Relaxed surfaces of Y2O2Se (I4/mmm)

Miller indices refer to the conventional cell with roughly a = 3.8 Å, c = 12.2 Å. A slab's termination, or an adsorbate's site, needn't be the most stable one. Unless it was free, the lattice is the bulk crystal's, which may come from another functional.

A (001) slab (12 O, 6 Se and 12 Y atoms), relaxed in r2SCAN+rVV10:
30
Lattice="5.3847 0 0 0 5.3847 0 0 0 33.3233" pbc="T T F"
Se 0 0 7.954
Y 2.692 0 9.529
Y 0 2.692 9.529
O 1.376 1.376 10.656
O 4.009 1.376 10.656
O 1.376 4.009 10.656
O 4.009 4.009 10.656
Y 0 0 11.712
Y 2.692 2.692 11.837
Se 2.692 0 13.659
Se 0 2.692 13.657
Y 0 0 15.53
Y 2.692 2.692 15.546
O 1.344 1.346 16.662
O 4.041 1.346 16.662
O 1.344 4.038 16.662
O 4.041 4.038 16.662
Y 2.692 0 17.777
Y 0 2.692 17.793
Se 0 0 19.667
Se 2.692 2.692 19.665
Y 2.692 0 21.486
Y 0 2.692 21.612
O 1.376 1.316 22.668
O 4.009 1.316 22.668
O 1.376 4.068 22.668
O 4.009 4.068 22.668
Y 0 0 23.794
Y 2.692 2.692 23.794
Se 0 2.692 25.369

A (001) slab (6 O, 3 Se and 6 Y atoms), relaxed in r2SCAN+rVV10 with the first 5 atoms held:
15
Lattice="3.8075 0 0 0 3.8075 0 0 0 31.4431" pbc="T T F"
Y 1.904 1.904 13.658
O 1.904 0 14.781
O 0 1.904 14.781
Y 0 0 15.905
Se 1.904 1.904 17.785
Y 0 0 7.644
O 1.904 0 8.707
O 0 1.904 8.707
Y 1.904 1.904 9.89
Se 0 0 11.664
Y 0 0 19.744
O 1.904 0 20.813
O 0 1.904 20.813
Y 1.904 1.904 21.998
Se 0 0 23.784

A (103) slab (12 O, 6 Se and 12 Y atoms), relaxed in r2SCAN+rVV10 with the first 10 atoms held:
30
Lattice="3.8075 0 0 -1.9038 8.2893 0 0 0 30.4776" pbc="T T F"
O 0 5.22 13.169
Y 0 3.094 13.775
Se 1.904 0.419 13.859
Y 1.904 6.034 13.943
O 1.904 3.908 14.549
O 0 2.596 15.929
Y 0 0.47 16.534
Se 0 6.085 16.619
Y 1.904 3.411 16.703
O 1.904 1.285 17.308
O 1.904 2.133 7.571
Y 0 2.925 8.335
Se 1.904 5.697 8.425
Y 0 8.276 8.356
O 0 0.848 9.017
O 0 7.886 10.462
Y 0 5.715 10.995
Se 1.904 3.02 11.075
Y 0 0.387 11.237
O 1.904 6.55 11.805
O 1.904 8.244 18.673
Y 1.904 6.117 19.241
Se 0 3.484 19.402
Y 1.904 0.789 19.482
O 0 6.907 20.015
O 1.904 5.657 21.461
Se 0 0.807 22.053
Y 1.904 3.579 22.142
Y 0 6.518 22.122
O 0 4.371 22.906

A (105) slab (24 O, 12 Se and 24 Y atoms), relaxed in r2SCAN+rVV10 with the first 22 atoms held:
60
Lattice="7.6151 0 0 -1.9038 11.2562 0 0 0 27.4932" pbc="T T F"
Se 1.904 4.816 11.714
Se 5.711 4.816 11.714
O 0 9.64 12.222
O 3.808 9.64 12.222
Y 0 7.43 12.288
Y 3.808 7.43 12.288
O 1.904 8.03 13.239
O 5.711 8.03 13.239
Y 1.904 10.239 13.173
Y 5.711 10.239 13.173
Se 1.904 1.597 13.747
Se 5.711 1.597 13.747
Y 0 4.21 14.32
Y 3.808 4.21 14.32
O 0 6.42 14.255
O 3.808 6.42 14.255
Y 1.904 7.019 15.205
Y 5.711 7.019 15.205
O 1.904 4.81 15.271
O 5.711 4.81 15.271
Se 0 9.633 15.779
Se 3.808 9.633 15.779
Se 0.002 0.679 7.515
O 1.88 5.004 8.11
O 5.74 5.006 8.109
Y 1.764 2.806 8.353
Y 5.855 2.806 8.352
O 3.81 3.232 9.046
Y 3.81 5.514 9.03
Y 0.002 5.673 9.06
O 0.001 3.484 9.369
Se 1.908 8.045 9.747
Se 5.703 8.001 9.811
O 1.904 1.61 10.18
O 5.713 1.608 10.178
Y -0.051 10.555 10.246
Y 3.86 10.554 10.246
Y 3.81 2.193 11.103
O 1.904 11.218 11.091
Y 0 2.199 11.199
O 5.712 11.242 11.203
Y 0 0.994 16.294
O 0 3.207 16.29
Y 3.805 1 16.391
O 3.807 3.232 16.403
Y 1.852 3.895 17.247
Y 5.763 3.895 17.248
O 1.902 1.586 17.315
O 5.711 1.584 17.313
Se 0.009 6.448 17.682
Se 3.803 6.404 17.746
O 5.71 10.965 18.124
Y 5.709 8.777 18.433
O 1.901 11.218 18.447
Y 1.901 8.935 18.463
Y 1.76 0.387 19.141
Y 5.851 0.387 19.14
O -0.028 9.443 19.384
O 3.832 9.445 19.383
Se -0.002 2.514 19.978

A (102) slab (28 O, 14 Se and 28 Y atoms), relaxed in r2SCAN+rVV10 with the first 24 atoms held:
70
Lattice="7.6151 0 0 0 14.2254 0 0 0 26.5561" pbc="T T F"
Y 1.904 9.58 11.468
Y 5.711 9.58 11.468
Y 0 6.663 11.873
Y 3.808 6.663 11.873
O 1.904 0.499 12.474
O 5.711 0.499 12.474
Se 1.904 4.055 12.474
Se 5.711 4.055 12.474
O 1.904 7.612 12.474
O 5.711 7.612 12.474
Y 0 1.448 13.076
Y 3.808 1.448 13.076
Y 1.904 12.756 13.481
Y 5.711 12.756 13.481
O 0 6.593 14.082
O 3.808 6.593 14.082
Se 0 10.149 14.082
Se 3.808 10.149 14.082
O 0 13.705 14.082
O 3.808 13.705 14.082
Y 1.904 7.542 14.684
Y 5.711 7.542 14.684
Y 0 4.624 15.089
Y 3.808 4.624 15.089
O 0.002 10.315 7.491
O 3.809 10.526 7.484
Se 0 13.731 7.993
Y 1.833 11.344 8.094
Y 5.787 11.337 8.106
Y 3.8 8.571 8.73
Y 0.007 8.469 8.751
O 1.91 2.636 9.176
O 5.708 2.642 9.19
O 1.9 9.531 9.227
O 5.715 9.51 9.22
Se 1.925 6.155 9.266
Se 5.71 6.106 9.363
Y 0.009 3.522 9.747
Y 3.8 3.506 9.808
Y 1.857 0.67 10.206
Y 5.761 0.674 10.199
Se 3.799 12.44 10.252
O 3.808 1.565 10.814
O 0.001 1.619 10.865
O 0.001 8.637 10.89
O 3.807 8.688 10.884
Se 7.593 11.994 11.11
Se 1.925 2.211 15.446
O 5.712 5.516 15.672
O 1.903 5.567 15.666
O 1.903 12.586 15.691
O 5.711 12.639 15.742
Se 5.72 1.764 16.304
Y 0.047 13.535 16.35
Y 3.758 13.531 16.357
Y 5.719 10.699 16.748
Y 1.894 10.683 16.809
Se 3.808 8.098 17.193
O 0.004 4.673 17.329
O 3.804 4.695 17.336
Se 7.594 8.049 17.29
O 3.811 11.563 17.366
O 7.609 11.568 17.38
Y 5.719 5.634 17.826
Y 1.896 5.735 17.805
Y 3.732 2.867 18.45
Y 0.07 2.86 18.462
Se 1.904 0.474 18.563
O 5.71 3.678 19.072
O 1.902 3.89 19.065
